Relaxed surfaces of AlGa3As4 (P-43m)

Miller indices refer to the conventional cell with roughly a = 5.7 Å. A slab's termination, or an adsorbate's site, needn't be the most stable one. Unless it was free, the lattice is the bulk crystal's, which may come from another functional.

A (110) slab (3 Al, 12 As and 9 Ga atoms), relaxed in r2SCAN with the first 8 atoms held:
24
Lattice="5.6706 0 0 0 8.0194 0 0 0 23.9667" pbc="T T F"
Ga 0 0 10.98
As 4.255 2.007 10.98
Al 0 4.01 10.98
As 4.255 6.012 10.98
As 1.416 0 12.987
Ga 2.835 2.005 12.985
As 1.416 4.01 12.982
Ga 2.835 6.015 12.985
As 4.095 2.01 6.754
As 4.095 6.009 6.754
Al 5.273 0 7.417
Ga 5.287 4.01 7.41
Ga 2.879 2.003 8.909
Ga 2.879 6.017 8.909
As 1.449 0 8.976
As 1.451 4.01 8.99
As 4.294 2.004 14.975
As 4.294 6.016 14.975
Al 0.046 0 15.06
Ga 0.045 4.01 15.053
Ga 2.449 2.012 16.534
Ga 2.449 6.007 16.534
As 1.278 0 17.195
As 1.261 4.01 17.212

A (100) slab (3 Al, 12 As and 9 Ga atoms), relaxed in r2SCAN:
24
Lattice="5.6706 0 0 0 5.6706 0 0 0 30.9518" pbc="T T F"
Ga 2.835 0 8.142
As 4.444 1.612 8.277
As 1.227 4.059 8.277
Al 0 0 9.778
Ga 2.835 2.835 9.805
As 1.411 1.41 11.227
As 4.259 4.261 11.227
Ga 2.835 0 12.644
Ga 0 2.835 12.642
As 4.255 1.417 14.062
As 1.416 4.254 14.062
Al 0 0 15.476
Ga 2.835 2.835 15.476
As 1.417 1.416 16.89
As 4.254 4.255 16.89
Ga 2.835 0 18.31
Ga 0 2.835 18.308
As 4.261 1.411 19.725
As 1.41 4.259 19.725
Ga 2.835 2.835 21.147
Al 0 0 21.174
As 1.612 1.227 22.674
As 4.059 4.444 22.674
Ga 0 2.835 22.81

A (331) slab (8 Al, 32 As and 24 Ga atoms), relaxed in r2SCAN with the first 24 atoms held:
64
Lattice="8.0194 0 0 4.0097 17.478 0 0 0 24.6722" pbc="T T F"
As 2.002 2.301 10.873
As 6.017 2.301 10.873
As 4.01 11.038 10.87
As 8.019 11.037 10.874
Ga 4.01 3.68 11.198
Al 8.019 3.68 11.198
Ga 6.015 12.419 11.198
Ga 10.024 12.419 11.198
As 2.002 7.821 12.174
As 6.017 7.821 12.174
As 4.01 16.557 12.171
As 8.019 16.556 12.175
Ga 2.005 0.46 12.499
Ga 6.015 0.46 12.499
Ga 4.01 9.199 12.499
Al 8.019 9.199 12.499
As 4.01 4.597 13.476
As 8.019 4.598 13.472
As 6.017 13.34 13.475
As 10.022 13.34 13.475
Ga 2.005 5.979 13.799
Ga 6.015 5.979 13.799
Ga 4.01 14.718 13.799
Al 8.019 14.718 13.799
As 1.998 3.042 6.763
As 6.021 3.042 6.762
Al 4.01 4.034 7.648
Ga 8.019 4.03 7.667
As 2.001 8.618 8
As 6.019 8.618 8
As 8.019 17.261 8.085
Ga 2.147 1.287 8.528
Ga 5.873 1.287 8.528
As 8.019 0.1 8.79
Al 4.01 9.6 8.923
Ga 8.019 9.616 8.917
As 6.046 14.108 9.462
As 9.993 14.108 9.462
As 4.01 5.532 9.57
As 8.019 5.538 9.589
Ga 2.009 6.94 9.815
Ga 6.01 6.94 9.815
Al 4.01 15.391 9.93
Ga 8.019 15.569 9.87
Ga 6.097 11.324 14.692
Ga 9.942 11.324 14.692
As 2.001 1.408 14.779
As 6.018 1.408 14.779
As 8.019 9.92 14.927
As 4.01 10.086 14.898
Al 4.01 2.765 15.173
Ga 8.019 2.775 15.177
Ga 6.021 16.713 15.841
Ga 10.018 16.713 15.841
Al 4.01 7.863 15.938
As 1.849 6.92 16.126
As 6.171 6.92 16.126
As 4.01 15.399 16.189
As 8.019 15.396 16.198
Ga 2.023 4.727 17.143
Ga 5.996 4.727 17.143
Ga 8.019 8.501 17.263
As 4.01 3.423 17.557
As 8.019 3.453 17.56

A (210) slab (5 Al, 20 As and 15 Ga atoms), relaxed in r2SCAN with the first 16 atoms held:
40
Lattice="5.6706 0 0 0 12.6798 0 0 0 27.2516" pbc="T T F"
As 1.416 5.705 11.41
As 4.255 12.044 11.407
Ga 0 1.268 12.042
Ga 2.835 7.608 12.042
As 4.255 3.172 12.677
As 1.416 9.511 12.674
Al 0 5.072 13.31
Ga 2.835 11.412 13.31
As 1.416 0.633 13.946
As 4.255 6.972 13.943
Ga 2.835 2.536 14.578
Ga 0 8.876 14.578
As 1.416 4.439 15.21
As 4.255 10.78 15.213
Al 0 0 15.846
Ga 2.835 6.34 15.846
As 4.01 0.798 7.405
Ga 5.585 11.916 8.002
As 4.09 4.597 8.585
Al 5.259 2.515 8.663
Ga 2.007 7.801 8.743
As 1.57 10.558 8.839
Ga 2.828 12.666 9.52
Ga 5.51 6.249 9.661
As 4.179 8.259 10.019
As 1.44 1.941 10.1
Ga 2.934 3.878 10.721
Al 5.664 10.126 10.789
As 1.38 8.277 16.417
As 4.26 1.9 16.453
Ga 0.03 3.755 17.171
Ga 2.792 10.162 17.206
As 4.404 5.724 17.653
As 1.243 12.011 17.856
Ga 2.383 1.438 17.973
Al 5.643 7.751 18.407
Ga 2.475 5.364 19.061
As 1.299 3.222 19.209
As 3.734 9.134 19.258
As 1.934 7.514 19.995

A (310) slab (12 Al, 48 As and 36 Ga atoms), relaxed in r2SCAN:
96
Lattice="11.3412 0 0 0 17.932 0 0 0 24.7013" pbc="T T F"
As 4.812 4.787 7.024
As 4.817 13.744 7.027
As 1.354 2.81 7.635
As 6.628 3.135 7.602
As 1.348 11.799 7.613
As 6.614 12.074 7.593
Ga 2.23 0.609 7.731
Ga 2.209 9.581 7.726
Al 5.368 6.737 8.311
Ga 5.376 15.688 8.297
Ga 0.502 16.879 8.35
Al 0.464 7.907 8.386
As 9.768 0.098 8.528
As 9.736 9.074 8.515
Ga 3.006 4.271 8.693
As 4.364 8.929 8.699
Ga 2.995 13.235 8.702
As 4.366 17.871 8.715
Ga 8.065 4.301 9.113
Ga 8.063 13.255 9.09
Ga 11.308 10.792 9.428
Al 11.316 1.815 9.45
Al 5.715 1.879 9.58
As 1.56 6.148 9.641
Ga 5.724 10.847 9.602
As 1.574 15.126 9.65
As 7.181 6.402 9.83
As 7.182 15.35 9.835
As 9.933 3.594 10.487
Ga 8.667 8.242 10.527
As 9.923 12.563 10.478
Ga 8.672 17.201 10.523
Ga 2.924 8.021 10.582
Ga 2.924 16.988 10.606
As 4.276 3.54 10.662
As 4.277 12.513 10.668
As 1.428 0.914 11.332
As 1.426 9.869 11.322
As 7.098 0.951 11.407
Ga 0.061 5.359 11.433
As 7.097 9.921 11.432
Al 0.057 14.328 11.416
Ga 5.711 5.35 11.563
Al 5.719 14.316 11.562
Ga 8.499 2.736 12.324
As 9.997 7.182 12.289
Ga 8.496 11.715 12.332
As 9.989 16.142 12.293
Ga 2.828 2.644 12.377
As 4.318 7.17 12.408
Ga 2.825 11.596 12.369
As 4.327 16.13 12.412
Ga 0.041 0.03 13.139
Al 0.049 8.995 13.14
Ga 5.732 0.02 13.269
As 1.427 4.428 13.294
Al 5.727 8.984 13.285
As 1.427 13.391 13.269
As 7.099 4.465 13.369
As 7.097 13.443 13.379
As 9.947 1.839 14.039
As 9.947 10.799 14.034
Ga 8.595 6.323 14.095
Ga 8.594 15.291 14.12
As 4.262 1.786 14.214
Ga 3.001 6.11 14.178
As 4.252 10.748 14.223
Ga 2.996 15.07 14.174
As 1.511 7.962 14.867
As 1.51 16.91 14.871
Al 0.044 3.501 15.121
As 7.245 8.186 15.051
Ga 0.054 12.465 15.099
As 7.231 17.164 15.061
Al 5.645 3.564 15.251
Ga 5.638 12.52 15.274
Ga 2.394 1.078 15.588
Ga 2.392 10.057 15.612
Ga 8.676 1.109 16.009
As 10.036 5.44 15.986
Ga 8.666 10.076 16
As 10.035 14.383 16.002
As 4.097 5.282 16.174
As 4.065 14.238 16.186
Al 6.135 15.405 16.315
Ga 6.173 6.433 16.351
Ga 11.047 7.624 16.405
Al 11.039 16.575 16.39
Ga 7.901 4.77 16.97
Ga 7.88 13.731 16.976
As 0.957 2.245 17.099
As 7.025 2.57 17.066
As 0.944 11.238 17.108
As 7.018 11.513 17.089
As 10.483 0.593 17.677
As 10.487 9.568 17.674

A (110) slab (6 Al, 24 As and 18 Ga atoms), relaxed in r2SCAN:
48
Lattice="8.0194 0 0 0 11.3412 0 0 0 25.9739" pbc="T T F"
As 0 10.047 6.725
As 4.01 10.022 6.77
Ga 1.989 8.94 7.426
Ga 6.03 8.94 7.426
As 2.01 1.492 8.701
As 6.009 1.492 8.701
Ga 0 0.104 8.847
Al 4.01 0.084 8.865
As 1.997 7.012 8.955
As 6.022 7.012 8.955
Ga 0 5.786 9.484
Al 4.01 5.805 9.471
Ga 2.011 2.587 10.827
Ga 6.008 2.587 10.827
As 0 9.888 10.879
As 4.01 9.886 10.886
As 0 4.036 11.079
As 4.01 4.047 11.054
Ga 2.002 8.488 11.082
Ga 6.018 8.488 11.082
Al 0 11.221 12.931
Ga 4.01 11.222 12.939
As 2.004 1.307 12.958
As 6.016 1.307 12.958
Al 0 5.551 13.043
Ga 4.01 5.551 13.035
As 2.004 6.978 13.016
As 6.016 6.978 13.016
Ga 2.002 2.817 14.892
Ga 6.018 2.817 14.892
As 0 9.707 14.895
As 4.01 9.718 14.92
As 0 4.218 15.095
As 4.01 4.216 15.088
Ga 2.011 8.258 15.147
Ga 6.008 8.258 15.147
Ga 0 0.116 16.49
Al 4.01 0.134 16.503
As 1.997 1.341 17.019
As 6.022 1.341 17.019
Ga 0 5.774 17.127
Al 4.01 5.754 17.109
As 2.01 7.162 17.273
As 6.009 7.162 17.273
Ga 1.989 3.269 18.548
Ga 6.03 3.269 18.548
As 0 4.377 19.249
As 4.01 4.351 19.204
